Relaxed structures from a DFT study of one added water molecule (whole or as two hydroxyls) in amorphous In-Ga-Zn oxide (In:Ga:Zn = 1:4:1)

They can include metastable forms and reference structures, such as a clean host or a free molecule. Learned potentials proposed many of the starting structures, and made any amorphous part.

A periodic cell (Ga48H2In12O103Zn12), relaxed in r2SCAN:
177
Lattice="12.8658 0 0 0 12.8658 0 0 0 12.8658" pbc="T T T"
O 4.705 6.385 0.105
O 10.309 1.524 0.16
Ga 9.734 6.743 0.323
O 12.542 3.552 0.434
H 12.628 12.516 0.438
O 7.418 1.924 0.492
O 1.699 6.926 0.604
In 6.63 7.149 0.633
Zn 8.062 10.021 0.55
Ga 8.748 0.629 0.692
O 4.239 0.549 0.82
Ga 8.018 3.869 0.759
Zn 4.693 4.575 0.83
O 11.501 7.035 0.806
Ga 4.169 11.333 0.827
O 9.689 4.826 0.913
O 0.233 9.307 0.987
Zn 12.051 5.231 1.231
O 2.325 11.679 1.168
Ga 5.746 1.586 1.34
Ga 11.561 2.244 1.336
O 6.517 9.073 1.396
In 2.087 0.927 1.494
O 6.715 5.166 1.454
O 12.813 0.927 1.798
O 3.083 4.542 1.938
O 9.296 10.046 2.036
Ga 1.925 5.939 2.127
O 9.042 7.016 2.131
O 5.333 3.085 2.316
O 9.281 0.35 2.463
O 4.455 10.767 2.601
O 8.158 3.363 2.659
Ga 12.532 9.571 2.66
O 11.795 11.333 2.659
O 6.399 0.521 2.765
O 0.338 5.332 2.778
Ga 9.951 11.543 2.803
O 11.003 3.052 2.868
Ga 9.556 8.493 3.021
Ga 5.731 9.442 2.987
O 2.424 2.144 3.12
In 9.477 5.046 3.065
O 2.842 7.219 3.148
Zn 2.576 10.884 3.119
Ga 3.773 3.429 3.335
Ga 6.522 4.295 3.324
Ga 12.829 12.694 3.313
O 1.217 9.696 3.613
O 5.679 7.729 3.704
O 11.221 8.813 3.704
O 1.738 12.588 3.676
In 8.083 1.563 3.87
O 4.832 4.871 4.065
Ga 4.277 6.574 4.112
Ga 5.724 12.343 4.124
O 7.63 5.556 4.203
O 6.521 10.667 4.19
O 8.33 8.644 4.423
Ga 11.315 2.256 4.487
Ga 1.973 8.228 4.522
Ga 2.823 1.002 4.613
O 10.626 5.699 4.593
O 9.491 11.411 4.602
O 11.805 0.439 4.688
O 4.259 2.195 4.776
In 12.75 5.41 4.842
O 0.342 7.46 4.795
Ga 7.247 7.218 4.94
O 6.915 3.122 4.96
O 4.061 12.368 5.001
Ga 8.068 10.321 5.133
O 9.658 2.042 5.233
O 3.325 9.378 5.197
O 6.809 0.449 5.383
O 12.511 3.285 5.368
Ga 11.926 8.693 5.542
O 3.329 6.92 5.693
Ga 10.949 11.897 5.674
Ga 5.74 2.005 5.832
O 1.767 4.827 5.917
O 12.159 10.563 5.851
Zn 7.729 4.515 6.117
Ga 3.499 10.99 6.134
O 1.938 1.528 6.212
O 6.048 7.53 6.31
Ga 1.13 3.205 6.443
Ga 10.166 6.103 6.398
O 8.366 6.622 6.467
Ga 4.419 8.339 6.514
O 10.489 8.128 6.577
O 1.788 11.531 6.636
O 11.95 5.804 6.887
O 8.049 10.658 6.909
O 9.449 4.332 7.031
O 0.429 8.594 7.02
Ga 9.752 2.533 7.051
O 4.775 10.113 7.114
Zn 7.952 12.688 7.056
Ga 2.75 5.906 7.216
O 10.238 12.498 7.21
O 5.171 2.222 7.536
O 6.411 5.005 7.479
Ga 0.558 10.347 7.476
Ga 1.935 0.291 7.566
O 8.26 1.654 7.657
Zn 9.252 9.131 7.701
Ga 7.07 6.762 7.836
Ga 12.767 7.074 7.894
O 11.261 1.984 7.979
O 3.533 4.433 8.076
O 3.886 7.466 8.081
O 0.95 3.277 8.299
O 6.367 12.524 8.256
O 3.534 12.571 8.332
Ga 5.338 3.928 8.443
O 7.305 8.562 8.464
In 6.349 10.447 8.455
Ga 11.527 12.854 8.462
O 1.474 6.365 8.55
O 0.543 0.427 8.71
O 12.199 10.954 8.713
Ga 5.051 0.859 8.884
O 1.993 9.924 8.851
Ga 12.118 3.194 9.045
Ga 2.535 3.479 9.287
O 11.707 7.572 9.323
Ga 3.091 8.506 9.33
Ga 7.992 1.617 9.461
O 7.905 6.335 9.493
O 11.174 4.649 9.579
O 9.575 9.635 9.582
Ga 3.072 11.27 9.582
O 3.492 1.987 9.708
O 6.392 2.509 9.733
O 4.356 9.943 9.883
O 9.288 2.733 10.14
In 11.664 9.514 10.144
O 5.166 4.756 10.175
In 8.99 4.763 10.206
O 11.101 0.031 10.264
O 8.23 0.089 10.436
Zn 1.685 6.127 10.523
Ga 11.542 6.179 10.503
In 8.063 8.278 10.469
O 6.942 10.41 10.563
Zn 9.555 11.518 10.611
O 5.251 0.167 10.691
O 12.512 2.347 10.726
In 0.446 0.308 10.83
O 3.124 7.386 10.795
O 1.97 4.2 10.891
Zn 4.907 6.469 10.901
O 2.25 12.009 11.043
Zn 10.542 1.702 11.124
Ga 6.088 3.559 11.227
O 0.486 8.975 11.331
O 9.931 6.312 11.35
O 6.029 8.008 11.384
Ga 6.797 12.127 11.371
Ga 5.265 9.702 11.513
O 0.096 6.152 11.593
In 3.787 1.298 11.661
O 10.618 10.382 11.817
Ga 0.81 3.247 11.924
O 7.615 4.346 11.855
H 11.252 10.925 12.321
O 1.777 1.659 12.358
O 4.954 2.912 12.518
In 1.424 10.474 12.512
O 12.72 12.012 12.472
O 8.432 8.075 12.597
O 5.617 11.188 12.603
O 3.556 9.656 12.669
Ga 0.141 7.731 12.783
Zn 3.295 7.737 12.843
O 8.166 11.919 12.805

A periodic cell (Ga48H2In12O103Zn12), relaxed in HSE06:
177
Lattice="12.8658 0 0 0 12.8658 0 0 0 12.8658" pbc="T T T"
O 4.714 6.402 0.104
O 10.314 1.506 0.164
Ga 9.743 6.743 0.334
O 12.545 3.541 0.419
H 12.63 12.535 0.428
O 7.423 1.937 0.521
O 1.698 6.94 0.629
In 6.629 7.157 0.616
Zn 8.046 10.035 0.57
Ga 8.745 0.634 0.697
O 4.263 0.558 0.806
Ga 8.011 3.883 0.777
Zn 4.695 4.592 0.839
O 11.511 7.023 0.804
Ga 4.171 11.315 0.811
O 9.677 4.837 0.941
O 0.23 9.318 0.99
O 2.336 11.69 1.147
Zn 12.065 5.22 1.24
Ga 11.573 2.232 1.327
Ga 5.756 1.583 1.363
O 6.528 9.057 1.415
In 2.103 0.919 1.469
O 6.717 5.187 1.46
O 12.834 0.919 1.778
O 3.086 4.542 1.945
O 9.293 10.059 2.044
Ga 1.929 5.937 2.136
O 9.061 7.036 2.138
O 5.343 3.09 2.318
O 9.258 0.346 2.468
O 4.442 10.733 2.576
O 8.156 3.385 2.679
Ga 12.528 9.581 2.66
O 11.791 11.34 2.666
O 6.399 0.537 2.794
O 0.348 5.326 2.789
Ga 9.95 11.554 2.807
O 11.013 3.021 2.856
Ga 9.553 8.512 3.032
Ga 5.727 9.442 2.993
O 2.462 2.114 3.092
In 9.45 5.084 3.07
Zn 2.566 10.886 3.092
O 2.84 7.204 3.168
Ga 3.782 3.421 3.328
Ga 6.519 4.307 3.33
Ga 12.833 12.703 3.297
O 1.222 9.686 3.597
O 5.663 7.746 3.737
O 11.223 8.817 3.703
O 1.735 12.582 3.673
In 8.081 1.584 3.874
O 4.829 4.871 4.054
Ga 4.277 6.571 4.129
O 7.617 5.574 4.205
O 6.52 10.68 4.184
Ga 5.736 12.357 4.151
O 8.32 8.654 4.428
Ga 11.31 2.253 4.479
Ga 1.963 8.225 4.514
Ga 2.825 0.991 4.601
O 10.627 5.685 4.584
O 9.499 11.403 4.603
O 11.808 0.437 4.671
O 4.251 2.193 4.782
In 12.747 5.408 4.844
O 0.341 7.457 4.806
O 6.909 3.128 4.965
Ga 7.238 7.23 4.954
O 4.059 12.351 4.991
Ga 8.065 10.332 5.13
O 9.658 2.027 5.23
O 3.308 9.35 5.218
O 6.806 0.469 5.396
O 12.506 3.28 5.36
Ga 11.92 8.688 5.546
O 3.34 6.895 5.707
Ga 10.961 11.895 5.662
Ga 5.731 2.02 5.836
O 1.754 4.814 5.923
O 12.16 10.556 5.852
Zn 7.722 4.523 6.124
Ga 3.494 10.968 6.12
O 1.931 1.515 6.194
O 6.048 7.524 6.33
Ga 1.119 3.192 6.434
Ga 10.164 6.095 6.384
O 8.367 6.619 6.466
Ga 4.414 8.32 6.525
O 10.479 8.125 6.569
O 1.794 11.512 6.641
O 11.942 5.809 6.876
O 8.04 10.659 6.905
Ga 9.753 2.528 7.045
O 9.454 4.323 6.998
O 0.404 8.587 7.028
O 4.77 10.103 7.106
Zn 7.926 12.694 7.07
Ga 2.741 5.89 7.216
O 10.26 12.497 7.196
Ga 1.924 0.279 7.545
O 5.186 2.224 7.548
O 6.422 5.006 7.502
Ga 0.548 10.336 7.476
O 8.281 1.644 7.681
Zn 9.248 9.129 7.705
Ga 7.088 6.756 7.846
Ga 12.757 7.065 7.895
O 11.256 1.99 7.984
O 3.538 4.431 8.084
O 3.866 7.465 8.086
O 0.954 3.249 8.29
O 6.338 12.508 8.255
In 6.341 10.438 8.439
O 3.507 12.583 8.35
Ga 5.343 3.93 8.455
O 1.46 6.343 8.538
O 7.297 8.559 8.471
Ga 11.528 12.853 8.452
O 0.536 0.411 8.69
O 12.195 10.94 8.718
O 1.984 9.91 8.841
Ga 5.039 0.852 8.886
Ga 12.127 3.185 9.048
Ga 2.533 3.468 9.277
O 11.716 7.564 9.335
Ga 3.088 8.509 9.33
Ga 8.001 1.637 9.479
O 7.952 6.344 9.494
O 11.196 4.64 9.594
O 9.572 9.616 9.591
Ga 3.043 11.262 9.57
O 3.515 2.002 9.718
O 6.408 2.533 9.741
O 4.335 9.948 9.876
In 11.662 9.505 10.142
O 11.102 0.034 10.249
O 9.29 2.749 10.166
O 5.187 4.777 10.174
In 9.007 4.773 10.241
O 8.225 0.09 10.427
Zn 1.684 6.118 10.508
Ga 11.558 6.172 10.514
In 8.053 8.284 10.466
O 6.925 10.419 10.538
Zn 9.555 11.518 10.588
O 5.257 0.193 10.702
O 12.53 2.322 10.722
In 0.438 0.287 10.806
O 3.114 7.388 10.79
O 1.957 4.187 10.873
Zn 4.894 6.482 10.903
O 2.197 11.971 11.022
Zn 10.55 1.697 11.127
Ga 6.105 3.585 11.225
O 0.466 8.985 11.346
O 9.96 6.285 11.376
O 6.028 8.022 11.377
Ga 6.793 12.127 11.358
Ga 5.255 9.708 11.49
O 0.113 6.167 11.596
In 3.827 1.353 11.671
O 10.635 10.408 11.796
Ga 0.821 3.224 11.92
O 7.627 4.352 11.87
H 11.268 10.957 12.286
O 1.816 1.663 12.355
O 4.971 2.95 12.513
In 1.408 10.48 12.509
O 12.719 12.028 12.468
O 8.425 8.052 12.587
O 5.615 11.175 12.588
O 3.545 9.662 12.654
Ga 0.143 7.735 12.792
Zn 3.287 7.741 12.837
O 8.144 11.934 12.806

A periodic cell (Ga48H2In12O103Zn12), relaxed in r2SCAN:
177
Lattice="12.8658 0 0 0 12.8658 0 0 0 12.8658" pbc="T T T"
O 10.26 1.664 0.114
O 4.704 6.34 0.051
O 7.891 12.082 0.063
H 10.271 10.693 0.206
Ga 9.722 6.673 0.338
O 12.544 3.548 0.416
O 7.395 2.002 0.513
O 1.7 6.915 0.628
In 6.603 7.12 0.596
Ga 8.751 0.723 0.654
O 4.202 0.48 0.795
Ga 7.967 3.884 0.775
Zn 4.686 4.542 0.812
O 11.495 6.957 0.821
Ga 4.083 11.285 0.781
O 9.639 4.806 0.899
O 0.074 9.289 0.878
Zn 7.515 10.387 0.881
O 2.219 11.653 1.095
Ga 5.7 1.578 1.287
Ga 11.542 2.257 1.316
Zn 12.064 5.182 1.277
In 2.02 0.906 1.447
O 6.68 5.178 1.516
O 6.396 8.982 1.526
O 12.78 0.965 1.796
O 3.1 4.54 1.947
O 9.153 10.093 1.98
Ga 1.938 5.926 2.142
O 9.067 6.98 2.194
O 5.331 3.071 2.299
O 9.293 0.416 2.421
Ga 12.499 9.552 2.587
O 4.338 10.705 2.558
O 6.38 0.524 2.73
O 8.149 3.401 2.697
O 11.775 11.312 2.657
Ga 9.944 11.586 2.686
O 11.005 3.104 2.845
O 0.37 5.296 2.799
Ga 9.484 8.531 2.981
O 2.433 2.11 3.072
In 9.48 5.043 3.081
Ga 5.546 9.388 3.081
Zn 2.49 10.902 3.074
O 2.865 7.203 3.165
Ga 3.777 3.391 3.313
Ga 6.516 4.31 3.342
Ga 12.781 12.707 3.263
O 1.194 9.642 3.533
O 11.177 8.819 3.634
O 1.689 12.581 3.651
In 8.077 1.57 3.844
O 5.629 7.732 3.897
O 4.824 4.824 4.097
O 6.447 10.69 4.123
Ga 5.696 12.389 4.104
Ga 4.251 6.509 4.155
O 7.608 5.574 4.324
Ga 11.309 2.286 4.459
Ga 1.985 8.239 4.511
O 8.318 8.678 4.451
O 9.461 11.461 4.503
O 11.774 0.464 4.645
Ga 2.792 0.982 4.577
O 10.648 5.661 4.604
O 0.352 7.456 4.74
O 4.248 2.156 4.753
In 12.771 5.405 4.849
O 6.895 3.105 4.952
Ga 7.238 7.253 5.026
Ga 8.019 10.412 5.021
O 4.038 12.359 4.964
O 9.646 2.092 5.207
O 3.336 9.377 5.197
O 6.81 0.443 5.367
O 12.52 3.284 5.357
Ga 11.976 8.727 5.432
Ga 10.916 11.912 5.603
O 3.361 6.914 5.732
Ga 5.724 1.992 5.817
O 12.154 10.594 5.755
O 1.779 4.834 5.914
Zn 7.701 4.478 6.107
Ga 3.526 10.995 6.133
O 1.933 1.524 6.183
Ga 1.141 3.206 6.43
Ga 10.211 6.054 6.393
O 6.126 7.614 6.485
O 10.645 8.093 6.531
Ga 4.43 8.34 6.544
O 8.468 6.801 6.575
O 1.806 11.529 6.614
O 8.056 10.636 6.816
O 11.992 5.796 6.905
O 0.515 8.639 6.938
Ga 9.752 2.558 7.03
O 9.423 4.363 6.992
Zn 8.012 12.71 7.038
O 4.832 10.128 7.091
O 10.202 12.557 7.126
Ga 2.715 5.932 7.24
Zn 9.091 8.861 7.257
Ga 0.522 10.394 7.404
Ga 1.951 0.295 7.544
O 5.186 2.251 7.521
O 6.466 5.03 7.502
O 8.272 1.686 7.666
Ga 12.733 7.172 7.85
O 11.272 2.024 7.938
Ga 7.138 6.773 7.931
O 3.534 4.463 8.07
O 3.834 7.522 8.101
O 0.972 3.28 8.284
O 6.438 12.546 8.256
O 3.578 12.577 8.26
Ga 11.49 0.016 8.41
Ga 5.34 3.953 8.42
In 6.431 10.46 8.421
O 1.433 6.429 8.542
O 7.62 8.665 8.544
O 12.075 10.958 8.563
O 0.535 0.392 8.664
Ga 5.095 0.883 8.877
O 1.909 10.003 8.943
Ga 12.122 3.25 9.003
Ga 2.558 3.473 9.28
O 11.709 7.697 9.3
Ga 3.001 8.536 9.351
Ga 8.012 1.628 9.475
O 11.16 4.698 9.523
O 7.833 6.382 9.608
Ga 3.113 11.324 9.569
O 3.513 1.978 9.678
O 6.375 2.451 9.741
O 4.335 9.938 9.836
O 9.27 2.801 10.123
O 11.031 0.133 10.197
O 5.161 4.721 10.16
In 11.935 9.673 10.212
In 8.963 4.812 10.278
Ga 11.556 6.245 10.426
O 8.236 0.155 10.54
Zn 1.671 6.124 10.504
O 6.921 10.437 10.536
In 8.202 8.358 10.604
O 9.867 9.794 10.577
O 5.234 0.112 10.667
O 12.515 2.364 10.669
In 0.464 0.273 10.781
Zn 4.95 6.464 10.845
O 3.145 7.352 10.766
Zn 9.649 11.689 10.824
O 1.994 4.193 10.88
O 2.431 12.183 11.035
Zn 10.575 1.818 11.092
Ga 6.045 3.503 11.229
O 9.968 6.351 11.323
O 0.617 8.732 11.294
O 6.039 8.02 11.356
Ga 5.254 9.682 11.436
Ga 6.765 12.142 11.352
In 3.702 1.183 11.615
O 0.073 6.051 11.566
O 12.668 11.38 11.614
Ga 0.786 3.265 11.884
O 7.533 4.368 11.872
O 1.69 1.63 12.32
In 1.413 10.369 12.446
O 4.902 2.833 12.507
H 11.485 11.537 12.479
O 3.491 9.632 12.612
O 5.606 11.074 12.638
O 8.384 7.895 12.671
Ga 0.127 7.62 12.773
Zn 3.287 7.688 12.78
O 10.508 11.599 12.822

A periodic cell (Ga48H2In12O103Zn12), relaxed in HSE06:
177
Lattice="12.8658 0 0 0 12.8658 0 0 0 12.8658" pbc="T T T"
O 10.267 1.643 0.12
O 4.71 6.36 0.055
O 7.88 12.105 0.057
H 10.285 10.686 0.208
Ga 9.732 6.658 0.344
O 12.541 3.542 0.399
O 7.397 2.016 0.537
In 6.605 7.127 0.588
Ga 8.745 0.735 0.665
O 1.702 6.939 0.654
O 4.216 0.476 0.78
Ga 7.954 3.896 0.787
Zn 4.682 4.552 0.814
O 11.503 6.939 0.822
Ga 4.081 11.274 0.766
O 9.62 4.809 0.928
O 0.062 9.291 0.891
Zn 7.504 10.417 0.895
O 2.223 11.663 1.085
Ga 5.698 1.582 1.292
Ga 11.553 2.248 1.308
Zn 12.081 5.168 1.292
In 2.028 0.903 1.428
O 6.676 5.193 1.518
O 6.419 8.974 1.533
O 12.799 0.965 1.789
O 3.097 4.54 1.948
O 9.151 10.108 1.986
Ga 1.946 5.929 2.15
O 9.08 7.002 2.193
O 5.334 3.078 2.297
O 9.266 0.41 2.43
O 4.325 10.667 2.533
Ga 12.49 9.563 2.596
O 6.373 0.545 2.747
O 8.143 3.421 2.714
O 11.769 11.323 2.658
Ga 9.941 11.594 2.7
O 11.011 3.081 2.834
O 0.383 5.3 2.813
O 2.467 2.083 3.047
Ga 9.48 8.548 2.987
In 9.451 5.076 3.084
Ga 5.554 9.389 3.074
Zn 2.484 10.907 3.055
O 2.861 7.192 3.189
Ga 3.782 3.386 3.303
Ga 6.509 4.321 3.343
Ga 12.785 12.715 3.254
O 1.195 9.639 3.519
O 11.173 8.829 3.641
O 1.684 12.576 3.654
In 8.069 1.594 3.846
O 5.616 7.749 3.915
O 4.818 4.828 4.08
O 6.449 10.706 4.106
Ga 5.707 12.405 4.119
Ga 4.252 6.512 4.173
O 7.593 5.592 4.321
O 8.304 8.688 4.449
Ga 11.302 2.284 4.451
Ga 1.973 8.245 4.501
O 9.469 11.45 4.509
O 11.772 0.462 4.632
Ga 2.796 0.973 4.566
O 10.645 5.652 4.59
O 4.24 2.158 4.758
O 0.351 7.462 4.759
In 12.767 5.408 4.852
O 6.887 3.116 4.955
Ga 7.227 7.266 5.034
Ga 8.014 10.42 5.015
O 4.038 12.344 4.951
O 9.644 2.078 5.204
O 3.316 9.352 5.224
O 12.512 3.282 5.348
O 6.807 0.464 5.37
Ga 11.971 8.727 5.447
Ga 10.928 11.91 5.597
Ga 5.716 2.009 5.818
O 3.379 6.888 5.753
O 12.157 10.591 5.766
O 1.764 4.822 5.915
Zn 7.692 4.493 6.109
Ga 3.524 10.98 6.123
O 1.925 1.513 6.165
Ga 1.13 3.192 6.417
Ga 10.206 6.055 6.375
O 6.123 7.609 6.498
O 10.627 8.094 6.523
O 8.464 6.8 6.565
Ga 4.424 8.327 6.559
O 1.815 11.512 6.624
O 8.045 10.637 6.808
O 11.98 5.806 6.885
Ga 9.757 2.56 7.023
O 9.427 4.359 6.96
O 0.49 8.634 6.962
Zn 8.003 12.72 7.047
O 4.829 10.123 7.088
O 10.217 12.543 7.121
Ga 2.704 5.915 7.237
Zn 9.082 8.869 7.259
Ga 0.524 10.385 7.42
Ga 1.943 0.287 7.525
O 5.204 2.262 7.527
O 6.477 5.036 7.523
O 8.296 1.682 7.685
O 11.268 2.021 7.939
Ga 7.157 6.772 7.935
Ga 12.727 7.156 7.855
O 3.538 4.465 8.079
O 3.806 7.535 8.11
O 6.421 12.54 8.249
O 0.981 3.242 8.271
O 3.564 12.599 8.266
Ga 11.487 0.006 8.409
Ga 5.342 3.961 8.428
In 6.427 10.464 8.406
O 1.417 6.388 8.528
O 7.607 8.67 8.545
O 0.529 0.373 8.647
O 12.079 10.942 8.58
Ga 5.096 0.889 8.879
Ga 12.138 3.227 9.004
O 1.912 10.013 8.953
Ga 2.558 3.462 9.269
O 11.717 7.673 9.314
Ga 3.013 8.562 9.361
Ga 8.024 1.642 9.487
O 11.192 4.677 9.527
O 7.896 6.395 9.596
Ga 3.107 11.342 9.567
O 3.543 1.998 9.689
O 6.388 2.456 9.745
O 4.328 9.959 9.838
O 9.274 2.811 10.147
O 11.03 0.126 10.188
O 5.183 4.734 10.161
In 11.921 9.652 10.209
In 8.971 4.812 10.308
Ga 11.576 6.218 10.436
O 8.234 0.148 10.521
Zn 1.675 6.119 10.485
O 6.913 10.446 10.518
In 8.191 8.362 10.595
O 9.859 9.779 10.565
O 5.24 0.123 10.67
O 12.535 2.332 10.668
In 0.469 0.259 10.758
O 3.134 7.364 10.764
Zn 9.65 11.682 10.818
O 1.977 4.182 10.858
Zn 4.933 6.471 10.855
O 2.43 12.217 11.019
Zn 10.583 1.806 11.095
Ga 6.048 3.506 11.227
O 6.037 8.032 11.347
O 0.586 8.749 11.314
Ga 6.767 12.147 11.339
O 10.006 6.291 11.351
Ga 5.262 9.693 11.419
In 3.713 1.191 11.613
O 0.096 6.065 11.571
O 12.676 11.393 11.614
Ga 0.795 3.247 11.881
O 7.533 4.361 11.878
O 1.719 1.641 12.328
O 4.908 2.842 12.504
In 1.387 10.37 12.464
H 11.482 11.533 12.46
O 8.381 7.84 12.638
O 3.468 9.652 12.595
O 5.612 11.06 12.636
Ga 0.127 7.619 12.784
Zn 3.279 7.702 12.774
O 10.51 11.583 12.799
